Relaxed structures from a DFT study of these cases:
- an O vacancy with added H near the interface of amorphous HfO2 on amorphous In2O3
- an O vacancy near the interface of amorphous HfO2 on amorphous In2O3

They can include metastable forms and reference structures, such as a clean host or a free molecule. Learned potentials proposed many of the starting structures, and made any amorphous part.

A periodic cell (HHf40In52O157, net moment 1 μB), relaxed in r2SCAN:
250
Lattice="11 0 0 0 11 0 0 0 26.2338" pbc="T T T"
O 9.534 7.137 0.237
Hf 7.716 8.142 0.198
Hf 5.64 5.461 0.332
O 5.846 9.458 0.258
O 0.016 4.589 0.417
In 1.845 5.698 0.528
O 3.941 6.431 0.497
In 9.853 0.25 0.629
O 1.082 0.841 0.569
O 7.745 0.886 0.742
O 2.737 3.685 0.998
O 2.789 9.677 1.105
In 5.747 0.345 1.395
In 0.779 2.933 1.448
In 4.303 8.28 1.375
O 3.798 1.271 1.592
O 6.564 7.133 1.613
O 8.691 9.338 1.633
O 9.929 1.993 1.896
In 10.747 8.302 1.851
In 7.954 2.87 2.06
O 5.596 4.598 2.116
O 1.544 7.229 2.055
In 2.141 0.156 2.447
O 6.121 2.023 2.639
In 4.2 3.067 2.702
O 1.03 4.743 2.929
O 0.207 10.182 3.032
O 8.264 4.699 3.14
O 5.668 10.171 3.228
O 1.398 1.949 3.311
In 7.544 9.204 3.32
O 4.303 7.469 3.352
In 6.473 5.958 3.456
In 10.188 5.353 3.663
O 10.067 7.487 3.74
In 2.395 6.402 3.763
In 10.32 1.393 3.928
O 8.282 1.946 4.08
O 3.505 4.499 4.199
O 7.141 7.608 4.485
O 2.699 10.512 4.493
In 6.385 0.932 4.559
O 4.369 1.992 4.629
In 1.57 3.596 4.712
O 10.43 3.396 4.771
In 4.291 9.015 4.82
In 0.788 9.48 4.95
O 7.97 10.399 4.958
O 2.281 7.998 5.247
In 8.307 3.609 5.443
O 6.427 5.032 5.415
O 1.253 5.571 5.593
In 8.919 7.546 5.623
O 10.809 0.429 5.716
O 9.253 5.524 5.723
In 4.836 3.707 5.81
In 3.256 0.864 6.069
O 5.162 10.684 6.14
O 6.712 2.405 6.184
O 1.832 2.463 6.459
O 10.41 8.829 6.471
O 4.649 7.901 6.622
In 9.072 10.527 6.681
In 2.661 6.68 6.969
In 10.739 5.028 7.109
In 6.031 6.32 7.152
O 7.599 7.882 7.216
O 4.203 5.161 7.26
O 4.246 2.312 7.433
O 9.6 3.14 7.414
In 0.212 1.696 7.533
H 2.313 10.923 7.552
In 6.046 1.341 7.826
In 5.786 9.302 7.859
O 1.592 4.961 8.142
O 7.479 10.774 8.099
O 10.292 0.004 8.393
O 10.171 6.596 8.438
In 2.988 3.536 8.532
O 7.299 5.144 8.61
O 1.789 7.636 8.579
In 0.195 8.924 8.62
O 4.727 10.91 8.959
In 8.228 7.133 9.143
O 5.94 7.614 9.125
O 1.513 2.045 9.311
In 8.674 3.482 9.341
In 2.666 0.234 9.553
O 6.619 2.375 9.57
In 0.834 5.971 9.8
O 9.445 8.858 9.76
O 10.506 4.276 9.881
In 8.655 10.819 10.012
O 4.019 4.101 10.219
In 6.008 4.462 10.168
O 1.348 9.86 10.316
O 9.322 1.793 10.608
In 5.591 0.798 10.789
O 6.642 9.975 10.872
In 0.35 2.822 11.09
O 7.881 7.274 11.241
In 5.636 7.97 11.175
O 3.604 0.992 11.289
O 7.827 4.255 11.283
O 3.526 7.39 11.265
O 1.647 4.743 11.531
O 0.411 7.149 11.453
O 5.707 5.855 11.741
In 9.636 8.258 11.87
In 1.958 8.592 11.866
In 3.639 5.389 11.988
O 8.984 10.295 12.093
In 8.265 2.579 12.414
O 6.67 1.232 12.473
O 1.046 1.677 12.772
O 10.208 3.677 12.833
In 7.645 5.819 12.774
In 3.111 2.144 12.944
In 0.206 5.51 12.987
O 4.409 3.686 13.143
O 5.799 8.643 13.198
In 7.081 10.277 13.158
O 0.187 9.024 13.31
O 9.476 6.77 13.454
O 3.104 9.064 13.546
In 10.21 10.819 13.669
O 9.246 1.613 14.021
O 7.188 3.519 14.159
O 3.974 6.09 14.183
O 1.503 4.075 14.271
O 3.667 1.001 14.581
Hf 0.142 2.671 14.562
O 6.688 6.035 14.606
Hf 4.51 8.109 14.735
O 8.779 9.37 14.66
Hf 5.369 4.334 14.82
O 0.787 6.504 14.768
In 2.23 10.451 14.782
O 6.879 0.363 15.127
O 0.499 0.57 15.155
Hf 10.451 8.002 15.176
Hf 2.418 5.535 15.541
Hf 7.925 2.238 15.609
O 9.676 3.649 15.64
O 1.187 8.889 15.731
O 6.192 8.459 15.836
O 3.567 3.871 15.934
O 3.846 9.776 16.076
Hf 4.912 0.639 16.191
O 5.885 2.626 16.25
O 9.207 6.547 16.281
O 3.338 7.219 16.35
Hf 7.126 6.848 16.469
Hf 8.05 10.087 16.493
O 9.128 0.837 16.568
O 0.896 2.476 16.59
O 5.673 5.371 16.73
O 10.018 9.364 16.894
Hf 9.39 4.744 17.28
Hf 0.085 0.809 17.405
O 1.73 5.085 17.385
Hf 2.267 8.569 17.383
O 8.029 3.243 17.47
O 6.239 10.745 17.48
O 3.644 1.188 17.62
Hf 2.559 3.151 17.652
O 7.82 8.388 17.77
O 1.489 10.447 17.901
Hf 6.233 3.998 18.013
O 0.654 7.512 18.112
O 7.643 5.624 18.249
O 4.393 3.45 18.56
O 10.601 4.474 18.787
Hf 9.917 8.64 18.812
O 8.475 10.405 18.807
O 10.066 1.592 19.034
O 1.486 1.709 18.953
Hf 6.565 9.696 19.127
O 3.169 9.078 19.195
Hf 2.917 0.184 19.376
Hf 1.202 5.853 19.362
O 5.83 7.858 19.357
O 2.125 3.921 19.644
O 3.14 6.298 19.563
O 9.058 7.204 19.894
O 4.961 10.744 19.911
Hf 0.231 2.956 20.137
O 6.128 4.479 20.086
Hf 7.144 6.415 20.205
O 10.492 9.924 20.246
Hf 8.941 0.613 20.426
Hf 4.086 3.684 20.529
Hf 4.025 7.696 20.496
O 7.203 1.812 20.59
O 0.505 7.442 20.632
O 3.66 1.721 20.788
O 7.189 10.253 21.055
O 0.281 4.929 21.185
O 1.922 10.775 21.207
O 9.579 2.502 21.345
O 8.428 5.145 21.281
Hf 5.626 0.79 21.539
O 5.48 6.67 21.488
Hf 0.851 9.115 21.719
Hf 7.45 3.5 21.832
Hf 9.903 6.541 21.829
O 1.089 2.487 21.995
O 3.194 4.736 21.985
O 7.803 7.605 21.984
O 2.789 8.089 22.03
O 5.372 2.86 22.152
O 9.329 0.136 22.375
O 10.02 8.536 22.625
O 4.259 10.933 22.727
Hf 2.473 1.078 22.822
Hf 8.054 9.569 22.88
Hf 1.32 4.458 23.021
O 6.458 4.797 23.185
O 0.671 6.479 23.195
Hf 10.233 1.803 23.29
Hf 6.479 6.819 23.359
O 6.79 0.334 23.514
O 8.207 2.786 23.516
Hf 4.444 4.408 23.618
O 6.166 8.847 23.629
O 0.817 0.616 23.827
O 2.997 2.833 23.817
O 1.168 9.057 23.804
O 9.238 6.286 23.878
O 4.555 6.452 23.931
O 10.755 3.675 24.008
Hf 2.633 7.327 23.988
O 2.503 5.239 24.514
Hf 5.04 10.316 24.531
Hf 10.487 7.884 24.664
O 8.596 9.016 24.785
O 3.151 0.439 24.86
O 3.538 8.92 24.909
O 9.367 1.139 25.024
Hf 7.441 1.79 25.112
In 9.421 4.788 25.352
O 6.905 6.56 25.384
O 5.004 3.876 25.499
O 5.5 1.126 25.588
O 1.296 7.392 25.596
Hf 1.792 10.1 25.552
In 3.554 2.245 25.88
O 7.84 3.636 26.206
O 10.884 9.501 26.223

A periodic cell (HHf40In52O157, charge +1), relaxed in r2SCAN:
250
Lattice="11 0 0 0 11 0 0 0 26.2338" pbc="T T T"
O 10.883 9.509 0.001
Hf 7.717 8.138 0.202
Hf 5.683 5.434 0.344
O 9.54 7.147 0.251
O 5.836 9.445 0.293
O 0.011 4.59 0.43
In 1.854 5.687 0.502
O 3.969 6.394 0.507
In 9.843 0.251 0.63
O 1.075 0.852 0.578
O 7.739 0.898 0.751
O 2.737 3.681 1.009
O 2.767 9.686 1.108
In 4.253 8.268 1.329
In 5.744 0.338 1.407
In 0.776 2.931 1.447
O 3.798 1.27 1.604
O 6.622 7.092 1.627
O 8.69 9.349 1.643
In 10.752 8.297 1.844
O 9.928 1.99 1.909
O 1.555 7.223 2.042
In 7.951 2.854 2.065
O 5.612 4.579 2.138
In 2.135 0.161 2.448
O 6.122 2.01 2.662
In 4.201 3.064 2.706
O 1.033 4.743 2.941
O 0.213 10.174 3.048
O 8.273 4.666 3.186
O 1.4 1.951 3.321
O 4.301 7.491 3.328
In 7.542 9.188 3.317
O 5.681 10.181 3.263
In 6.494 5.947 3.46
In 10.198 5.35 3.677
In 2.405 6.401 3.747
O 10.069 7.481 3.743
In 10.329 1.392 3.934
O 8.291 1.92 4.095
O 3.508 4.509 4.202
O 7.146 7.6 4.495
O 2.704 10.514 4.503
In 6.391 0.923 4.569
O 4.362 2.003 4.638
In 1.574 3.6 4.717
O 10.435 3.392 4.785
In 4.298 9.023 4.804
In 0.799 9.478 4.956
O 7.978 10.367 4.97
O 2.289 7.992 5.236
In 8.31 3.607 5.428
O 6.428 5.038 5.425
O 1.245 5.575 5.595
In 8.926 7.545 5.626
O 10.815 0.427 5.723
O 9.255 5.522 5.736
In 4.838 3.716 5.81
In 3.256 0.874 6.071
O 5.17 10.706 6.15
O 6.714 2.411 6.181
O 1.829 2.472 6.468
O 10.417 8.827 6.467
O 4.659 7.922 6.609
In 9.078 10.525 6.681
In 2.655 6.681 6.959
In 10.739 5.019 7.119
O 4.202 5.181 7.248
In 6.031 6.334 7.151
O 7.609 7.884 7.219
O 4.247 2.329 7.431
O 9.597 3.128 7.414
In 0.213 1.693 7.537
H 2.303 10.932 7.545
In 6.04 1.344 7.817
In 5.789 9.312 7.859
O 1.597 4.97 8.139
O 7.48 10.782 8.087
O 10.288 0.002 8.39
O 10.173 6.598 8.437
In 2.98 3.537 8.532
O 7.293 5.147 8.605
O 1.788 7.645 8.563
In 0.193 8.923 8.629
O 4.723 10.918 8.95
In 8.231 7.13 9.144
O 5.935 7.62 9.113
O 1.51 2.044 9.307
In 8.668 3.479 9.34
In 2.664 0.236 9.562
O 6.618 2.377 9.557
O 10.511 4.268 9.849
In 0.838 5.973 9.8
O 9.44 8.861 9.754
In 8.646 10.816 10.017
O 4.016 4.112 10.207
In 6.004 4.463 10.168
O 1.349 9.856 10.31
O 9.315 1.791 10.595
In 5.591 0.797 10.786
O 6.649 9.979 10.84
In 0.346 2.832 11.088
O 7.878 7.272 11.233
In 5.635 7.971 11.169
O 3.607 1.007 11.279
O 7.825 4.253 11.268
O 3.52 7.395 11.255
O 0.404 7.155 11.442
O 1.642 4.752 11.519
O 5.706 5.86 11.731
In 9.629 8.259 11.874
In 1.951 8.591 11.875
In 3.636 5.397 11.99
O 8.979 10.294 12.093
In 8.264 2.583 12.412
O 6.674 1.23 12.462
O 1.05 1.688 12.759
O 10.204 3.682 12.816
In 7.64 5.816 12.774
In 3.11 2.152 12.947
In 0.203 5.514 12.989
O 4.41 3.692 13.13
O 5.795 8.657 13.181
In 7.082 10.282 13.17
O 0.182 9.024 13.303
O 9.469 6.767 13.446
O 3.103 9.072 13.542
In 10.206 10.818 13.674
O 9.248 1.617 14.014
O 7.189 3.529 14.145
O 3.967 6.096 14.174
O 1.498 4.082 14.261
O 3.67 1.006 14.575
Hf 0.141 2.675 14.561
O 6.677 6.045 14.599
Hf 4.509 8.116 14.734
O 8.779 9.374 14.657
Hf 5.366 4.34 14.818
O 0.783 6.51 14.764
In 2.232 10.458 14.785
O 6.88 0.37 15.121
O 0.501 0.578 15.145
Hf 10.449 8.007 15.182
Hf 2.415 5.542 15.54
Hf 7.926 2.247 15.605
O 9.674 3.656 15.631
O 1.183 8.897 15.728
O 6.197 8.47 15.821
O 3.563 3.878 15.926
O 3.848 9.782 16.071
Hf 4.912 0.647 16.192
O 5.886 2.635 16.239
O 9.203 6.553 16.275
O 3.336 7.228 16.341
Hf 7.125 6.856 16.466
Hf 8.048 10.094 16.495
O 9.127 0.845 16.563
O 0.893 2.481 16.584
O 5.672 5.378 16.724
O 10.014 9.371 16.895
Hf 9.389 4.75 17.277
Hf 0.082 0.818 17.408
O 1.727 5.092 17.382
Hf 2.262 8.574 17.383
O 8.027 3.25 17.464
O 6.239 10.754 17.478
O 3.64 1.196 17.616
Hf 2.556 3.157 17.651
O 7.813 8.395 17.768
O 1.487 10.454 17.897
Hf 6.231 4.006 18.012
O 0.65 7.518 18.108
O 7.641 5.631 18.247
O 4.389 3.459 18.557
O 10.597 4.479 18.786
Hf 9.915 8.647 18.816
O 8.472 10.411 18.811
O 10.062 1.598 19.038
O 1.482 1.716 18.95
Hf 6.562 9.705 19.13
O 3.166 9.086 19.192
Hf 2.912 0.191 19.374
Hf 1.198 5.859 19.36
O 5.828 7.868 19.358
O 2.121 3.927 19.644
O 3.136 6.303 19.562
O 9.052 7.214 19.898
O 4.957 10.756 19.909
Hf 0.226 2.963 20.139
O 6.126 4.485 20.085
Hf 7.141 6.422 20.204
O 10.49 9.932 20.248
Hf 8.938 0.62 20.432
Hf 4.083 3.696 20.528
Hf 4.021 7.704 20.492
O 7.201 1.82 20.599
O 0.499 7.449 20.629
O 3.659 1.73 20.79
O 7.183 10.261 21.062
O 0.275 4.934 21.187
O 1.921 10.783 21.209
O 8.422 5.154 21.286
O 9.576 2.508 21.352
Hf 5.619 0.802 21.535
O 5.476 6.676 21.484
Hf 0.846 9.123 21.716
Hf 7.446 3.51 21.838
Hf 9.899 6.548 21.83
O 1.084 2.491 21.999
O 3.19 4.74 21.99
O 7.799 7.612 21.993
O 2.786 8.102 22.027
O 5.368 2.871 22.155
O 9.327 0.142 22.382
O 10.018 8.541 22.629
O 4.261 10.941 22.734
Hf 2.47 1.085 22.823
Hf 8.054 9.573 22.886
Hf 1.317 4.463 23.02
O 6.453 4.807 23.194
O 0.678 6.488 23.19
Hf 10.232 1.81 23.293
Hf 6.46 6.83 23.355
O 6.791 0.347 23.533
O 8.206 2.805 23.53
Hf 4.44 4.413 23.622
O 6.166 8.858 23.643
O 0.816 0.622 23.838
O 2.995 2.837 23.822
O 1.165 9.065 23.806
O 9.252 6.288 23.89
O 4.538 6.461 23.918
O 10.759 3.677 24.018
Hf 2.626 7.334 23.98
O 2.497 5.243 24.523
Hf 5.035 10.324 24.533
Hf 10.485 7.886 24.665
O 8.6 9.022 24.794
O 3.149 0.445 24.865
O 3.534 8.92 24.929
O 9.36 1.153 25.034
Hf 7.432 1.791 25.109
In 9.421 4.779 25.351
O 6.896 6.574 25.381
O 5.009 3.87 25.503
Hf 1.78 10.113 25.543
O 5.496 1.119 25.607
O 1.294 7.395 25.598
In 3.555 2.247 25.883
O 7.819 3.663 26.229

A periodic cell (HHf40In52O157, charge +1), relaxed in r2SCAN:
250
Lattice="11 0 0 0 11 0 0 0 26.2338" pbc="T T T"
O 7.81 3.697 0.008
O 9.56 7.135 0.236
Hf 7.728 8.127 0.197
Hf 5.754 5.394 0.346
O 5.846 9.418 0.298
O 0.032 4.599 0.447
In 1.894 5.676 0.482
O 4.027 6.354 0.489
In 9.849 0.248 0.622
O 1.087 0.851 0.577
O 7.747 0.908 0.749
O 2.757 3.673 1.006
O 2.769 9.688 1.098
In 4.223 8.241 1.288
In 5.757 0.32 1.406
In 0.799 2.93 1.445
O 3.816 1.263 1.603
O 6.703 7.028 1.614
O 8.716 9.352 1.622
In 10.794 8.284 1.823
O 9.949 1.991 1.897
O 1.614 7.216 2.026
In 7.963 2.837 2.067
O 5.64 4.552 2.147
In 2.155 0.16 2.445
O 6.139 1.99 2.669
In 4.221 3.048 2.713
O 1.065 4.736 2.955
O 0.242 10.165 3.051
O 8.292 4.634 3.215
O 1.429 1.952 3.322
O 4.341 7.469 3.294
In 7.581 9.183 3.3
O 5.716 10.168 3.254
In 6.497 5.941 3.463
In 10.223 5.336 3.661
In 2.44 6.383 3.743
O 10.1 7.462 3.704
In 10.364 1.378 3.915
O 8.327 1.881 4.087
O 3.535 4.494 4.207
O 7.176 7.596 4.474
O 2.74 10.509 4.507
In 6.421 0.899 4.557
O 4.384 1.987 4.649
In 1.601 3.593 4.735
O 10.467 3.371 4.793
In 4.333 9 4.775
In 0.855 9.472 4.953
O 8.008 10.322 4.986
O 2.334 7.975 5.226
In 8.346 3.611 5.395
O 6.445 5.025 5.423
O 1.283 5.568 5.612
In 8.964 7.55 5.585
O 10.882 0.446 5.717
O 9.294 5.527 5.722
In 4.858 3.695 5.815
In 3.295 0.863 6.089
O 6.758 2.418 6.144
O 5.219 10.665 6.113
O 10.454 8.822 6.438
O 1.89 2.475 6.512
O 4.718 7.868 6.561
In 9.166 10.543 6.655
In 2.686 6.678 6.975
In 10.76 5.057 7.132
In 6.049 6.275 7.159
O 7.656 7.834 7.193
O 4.211 5.142 7.264
O 9.605 3.169 7.434
In 0.205 1.738 7.529
O 4.327 2.284 7.467
In 5.997 9.23 7.692
In 6.182 1.374 7.801
O 7.575 10.791 8.046
O 1.609 4.968 8.165
O 10.345 0.008 8.396
O 10.204 6.659 8.427
H 4.094 10.905 8.384
In 2.986 3.496 8.524
O 7.295 5.124 8.619
O 1.822 7.662 8.58
In 0.163 8.871 8.632
O 4.952 10.782 8.847
O 5.985 7.616 9.086
In 8.24 7.108 9.161
O 1.367 2.187 9.355
In 8.673 3.511 9.366
In 2.263 0.266 9.629
O 6.603 2.354 9.592
O 9.389 8.867 9.738
In 0.879 5.993 9.822
O 10.442 4.395 9.926
In 8.667 10.837 10.015
O 3.996 4.086 10.218
In 5.98 4.456 10.181
O 1.096 9.815 10.476
O 9.296 1.822 10.606
In 5.54 0.818 10.801
O 6.618 10.024 10.838
In 0.299 2.924 11.129
In 5.616 7.994 11.133
O 3.536 0.97 11.197
O 7.865 7.288 11.242
O 3.496 7.402 11.245
O 7.785 4.257 11.292
O 0.378 7.142 11.469
O 1.633 4.77 11.55
O 5.683 5.882 11.714
In 9.622 8.278 11.868
In 1.926 8.568 11.922
In 3.626 5.402 12
O 8.959 10.311 12.092
In 8.222 2.586 12.429
O 6.613 1.247 12.486
O 1.04 1.716 12.757
O 10.166 3.704 12.849
In 7.614 5.843 12.778
In 3.107 2.13 12.908
In 0.168 5.535 13.011
O 4.395 3.681 13.126
O 5.777 8.658 13.162
In 7.058 10.29 13.164
O 0.148 9.017 13.339
O 9.439 6.789 13.459
O 3.092 9.066 13.563
In 10.188 10.825 13.676
O 9.228 1.623 14.016
O 7.172 3.538 14.163
O 3.944 6.092 14.168
O 1.465 4.102 14.28
O 3.669 1.001 14.553
Hf 0.128 2.682 14.568
O 6.635 6.061 14.596
Hf 4.51 8.109 14.73
O 8.755 9.39 14.658
Hf 5.344 4.337 14.821
O 0.766 6.527 14.78
In 2.224 10.464 14.798
O 6.864 0.378 15.124
O 0.489 0.583 15.144
Hf 10.432 8.022 15.187
Hf 2.397 5.547 15.543
Hf 7.913 2.252 15.617
O 9.659 3.655 15.645
O 1.175 8.907 15.738
O 6.195 8.482 15.817
O 3.548 3.88 15.927
O 3.844 9.785 16.075
Hf 4.903 0.647 16.186
O 5.872 2.638 16.249
O 9.181 6.551 16.276
O 3.333 7.23 16.339
Hf 7.111 6.861 16.467
Hf 8.031 10.097 16.492
O 9.116 0.848 16.566
O 0.882 2.482 16.59
O 5.662 5.378 16.726
O 10.002 9.377 16.893
Hf 9.375 4.754 17.285
Hf 0.07 0.819 17.41
O 1.717 5.094 17.386
Hf 2.258 8.576 17.382
O 8.016 3.251 17.478
O 6.228 10.762 17.481
O 3.627 1.199 17.609
Hf 2.546 3.159 17.652
O 7.804 8.4 17.768
O 1.477 10.457 17.902
Hf 6.219 4.007 18.014
O 0.642 7.522 18.107
O 7.627 5.636 18.248
O 4.379 3.457 18.56
O 10.588 4.484 18.791
Hf 9.907 8.652 18.812
O 8.467 10.415 18.814
O 10.055 1.603 19.04
O 1.475 1.72 18.955
Hf 6.557 9.712 19.131
O 3.161 9.094 19.191
Hf 2.906 0.197 19.371
Hf 1.192 5.862 19.359
O 5.823 7.874 19.351
O 2.114 3.931 19.648
O 3.131 6.308 19.554
O 9.05 7.216 19.893
O 4.953 10.765 19.907
Hf 0.22 2.967 20.14
O 6.119 4.486 20.086
Hf 7.138 6.425 20.198
O 10.487 9.934 20.246
Hf 8.934 0.623 20.434
Hf 4.078 3.698 20.529
Hf 4.017 7.707 20.482
O 7.2 1.824 20.6
O 0.498 7.449 20.628
O 3.654 1.733 20.795
O 7.179 10.266 21.066
O 0.271 4.935 21.192
O 1.918 10.79 21.209
O 8.419 5.157 21.279
O 9.573 2.512 21.357
Hf 5.617 0.807 21.533
O 5.474 6.682 21.472
Hf 0.846 9.126 21.709
Hf 7.444 3.515 21.838
Hf 9.899 6.549 21.826
O 1.08 2.495 22.003
O 3.187 4.744 21.99
O 7.801 7.614 21.991
O 2.787 8.112 22.019
O 5.366 2.873 22.157
O 9.331 0.146 22.384
O 10.022 8.542 22.623
O 4.266 10.94 22.734
Hf 2.472 1.088 22.821
Hf 8.062 9.574 22.885
Hf 1.318 4.464 23.02
O 6.45 4.814 23.186
O 0.691 6.493 23.186
Hf 10.233 1.817 23.295
Hf 6.45 6.838 23.343
O 6.798 0.354 23.541
O 8.206 2.816 23.534
Hf 4.441 4.416 23.622
O 6.172 8.866 23.638
O 0.819 0.628 23.843
O 2.997 2.839 23.822
O 1.172 9.07 23.799
O 9.271 6.284 23.884
O 4.53 6.469 23.892
O 10.765 3.68 24.03
Hf 2.628 7.338 23.967
O 2.503 5.242 24.524
Hf 5.04 10.323 24.53
Hf 10.497 7.884 24.656
O 8.613 9.019 24.789
O 3.158 0.447 24.859
O 3.54 8.918 24.932
O 9.36 1.163 25.035
Hf 7.431 1.795 25.103
In 9.439 4.797 25.369
O 6.904 6.578 25.358
O 5.034 3.851 25.49
Hf 1.784 10.121 25.533
O 5.503 1.105 25.614
O 1.308 7.396 25.596
In 3.571 2.243 25.881
O 10.894 9.508 26.229

A periodic cell (HHf40In52O157, charge +1), relaxed in r2SCAN:
250
Lattice="11 0 0 0 11 0 0 0 26.2338" pbc="T T T"
O 10.888 9.479 0.013
O 9.537 7.126 0.238
Hf 7.738 8.127 0.197
Hf 5.659 5.429 0.331
O 5.843 9.443 0.267
O 0.009 4.569 0.426
In 1.844 5.679 0.503
O 3.955 6.394 0.508
In 9.835 0.229 0.594
O 1.07 0.81 0.579
O 7.731 0.88 0.725
O 2.731 3.665 0.998
O 2.787 9.633 1.109
In 5.734 0.322 1.385
In 0.778 2.9 1.437
In 4.316 8.252 1.358
O 3.784 1.246 1.579
O 6.59 7.128 1.63
O 8.695 9.35 1.638
O 9.919 1.97 1.874
In 10.754 8.312 1.894
In 7.936 2.835 2.037
O 5.6 4.581 2.125
O 1.518 7.179 2.057
In 2.136 0.114 2.443
O 6.106 1.996 2.624
In 4.193 3.047 2.676
O 1.012 4.691 2.938
O 0.236 10.135 3.13
O 8.242 4.639 3.167
O 5.668 10.147 3.232
O 1.382 1.907 3.314
O 4.311 7.436 3.343
In 7.536 9.159 3.306
In 6.471 5.952 3.454
In 10.172 5.304 3.626
O 9.947 7.411 3.668
In 2.391 6.379 3.752
In 10.293 1.332 3.881
O 8.269 1.914 4.052
O 3.488 4.484 4.185
O 2.776 10.494 4.434
In 6.379 0.913 4.547
O 7.094 7.603 4.514
O 4.369 1.999 4.599
In 1.567 3.55 4.699
O 10.436 3.321 4.812
In 4.325 8.987 4.798
O 7.933 10.369 4.945
In 0.894 9.562 5.119
O 2.299 7.955 5.238
In 8.291 3.589 5.404
O 6.43 5.049 5.424
O 1.254 5.524 5.591
In 8.928 7.51 5.587
O 10.677 0.393 5.689
O 9.267 5.493 5.682
In 4.847 3.726 5.768
In 3.275 0.847 6.027
O 6.709 2.387 6.166
O 5.144 10.695 6.161
O 1.798 2.372 6.472
O 10.392 8.795 6.483
O 4.623 7.952 6.66
In 8.981 10.41 6.697
In 2.633 6.648 6.961
In 10.738 4.977 7.072
O 4.207 5.182 7.236
In 6.03 6.367 7.153
O 7.638 7.894 7.197
O 1.982 10.336 7.189
In 0.069 1.68 7.343
O 4.243 2.353 7.344
O 9.515 3.143 7.386
H 2.628 9.65 7.423
In 6.017 1.379 7.839
In 5.689 9.371 7.937
O 1.606 4.915 8.131
O 7.418 10.773 8.103
O 10.204 0.097 8.378
In 3.041 3.538 8.525
O 10.102 6.369 8.5
O 1.705 7.607 8.547
O 7.284 5.16 8.605
In 0.346 9.16 8.605
O 4.598 0.031 8.966
In 8.261 7.164 9.109
O 5.947 7.644 9.102
In 8.681 3.493 9.344
O 6.592 2.397 9.587
In 2.487 0.693 9.698
O 9.534 8.887 9.689
O 10.642 4.063 9.774
In 0.811 5.947 9.776
In 8.599 10.813 10.015
O 4.029 4.183 10.196
In 6.027 4.492 10.173
O 1.441 9.987 10.299
O 9.258 1.791 10.652
In 5.505 0.806 10.823
O 6.607 10.002 10.797
In 0.24 2.821 11.246
O 7.917 7.322 11.2
O 3.55 7.423 11.234
In 5.654 7.997 11.159
O 7.872 4.288 11.271
O 0.461 7.169 11.423
O 3.57 1.099 11.462
O 1.644 4.75 11.543
O 5.736 5.892 11.732
In 9.692 8.284 11.818
In 2.001 8.656 11.816
In 3.652 5.435 11.983
O 8.971 10.284 12.073
In 8.194 2.593 12.437
O 6.652 1.202 12.471
O 0.962 1.619 12.805
In 7.67 5.881 12.753
O 10.177 3.741 12.88
In 0.232 5.55 12.987
In 3.023 2.287 13.098
O 4.442 3.739 13.126
O 5.815 8.658 13.178
In 7.102 10.278 13.19
O 0.215 9.058 13.276
O 9.502 6.818 13.424
O 3.118 9.092 13.526
In 10.242 10.859 13.614
O 9.238 1.629 14.018
O 7.18 3.502 14.163
O 1.567 3.984 14.234
O 3.973 6.121 14.168
O 3.617 1.047 14.641
Hf 0.107 2.676 14.62
O 6.721 6.034 14.591
Hf 4.508 8.134 14.726
O 8.798 9.401 14.65
Hf 5.391 4.352 14.817
O 0.776 6.461 14.787
In 2.221 10.458 14.776
O 6.878 0.375 15.135
O 0.482 0.573 15.175
Hf 10.449 8.021 15.163
Hf 2.439 5.536 15.545
Hf 7.919 2.24 15.633
O 9.66 3.669 15.655
O 1.194 8.874 15.709
O 6.206 8.472 15.806
O 3.583 3.878 15.925
O 3.85 9.781 16.062
Hf 4.909 0.649 16.204
O 5.889 2.635 16.262
O 9.212 6.565 16.271
O 3.346 7.22 16.341
Hf 7.132 6.863 16.46
Hf 8.057 10.096 16.494
O 9.127 0.85 16.577
O 0.882 2.489 16.604
O 5.681 5.389 16.717
O 10.025 9.368 16.889
Hf 9.382 4.768 17.299
Hf 0.086 0.803 17.415
O 1.748 5.087 17.383
Hf 2.265 8.566 17.38
O 8.029 3.255 17.488
O 6.24 10.745 17.482
O 3.654 1.195 17.64
Hf 2.563 3.149 17.659
O 7.819 8.394 17.761
O 1.501 10.445 17.884
Hf 6.23 4.015 18.012
O 0.659 7.512 18.112
O 7.641 5.64 18.247
O 4.39 3.47 18.557
O 10.607 4.482 18.786
Hf 9.919 8.639 18.811
O 8.48 10.404 18.805
O 10.066 1.592 19.038
O 1.485 1.704 18.951
Hf 6.568 9.694 19.128
O 3.167 9.072 19.187
Hf 2.919 0.178 19.379
Hf 1.209 5.853 19.367
O 5.833 7.856 19.352
O 2.124 3.916 19.644
O 3.147 6.291 19.571
O 9.056 7.209 19.894
O 4.959 10.729 19.917
Hf 0.229 2.955 20.137
O 6.13 4.481 20.087
Hf 7.144 6.419 20.211
O 10.499 9.921 20.24
Hf 8.937 0.613 20.426
Hf 4.087 3.684 20.53
Hf 4.028 7.699 20.494
O 7.2 1.808 20.59
O 0.506 7.436 20.634
O 3.667 1.718 20.78
O 7.192 10.249 21.055
O 0.282 4.924 21.187
O 1.925 10.77 21.207
O 9.574 2.503 21.345
O 8.43 5.143 21.278
Hf 5.624 0.788 21.538
O 5.48 6.676 21.491
Hf 0.849 9.112 21.718
Hf 7.45 3.5 21.827
Hf 9.903 6.537 21.83
O 1.087 2.482 21.993
O 3.193 4.729 21.99
O 7.805 7.599 21.989
O 2.788 8.088 22.027
O 5.371 2.86 22.153
O 9.33 0.132 22.37
O 10.021 8.53 22.628
O 4.258 10.931 22.729
Hf 2.464 1.066 22.825
Hf 8.06 9.563 22.878
Hf 1.318 4.449 23.02
O 6.458 4.794 23.188
O 0.671 6.472 23.199
Hf 10.23 1.801 23.283
Hf 6.474 6.815 23.361
O 6.79 0.335 23.513
O 8.205 2.793 23.517
Hf 4.445 4.397 23.618
O 6.175 8.845 23.633
O 0.806 0.611 23.822
O 2.996 2.82 23.819
O 1.168 9.05 23.805
O 9.239 6.279 23.883
O 4.552 6.441 23.929
O 10.757 3.667 24.013
Hf 2.635 7.316 23.978
O 2.5 5.228 24.52
Hf 5.035 10.305 24.525
Hf 10.491 7.869 24.667
O 8.607 9.018 24.791
O 3.137 0.416 24.863
O 3.545 8.9 24.909
O 9.353 1.138 25.013
Hf 7.425 1.781 25.093
In 9.419 4.771 25.348
O 6.898 6.562 25.39
O 5.004 3.858 25.501
O 5.488 1.112 25.582
O 1.308 7.392 25.596
Hf 1.795 10.065 25.559
In 3.548 2.225 25.871
O 7.819 3.645 26.209
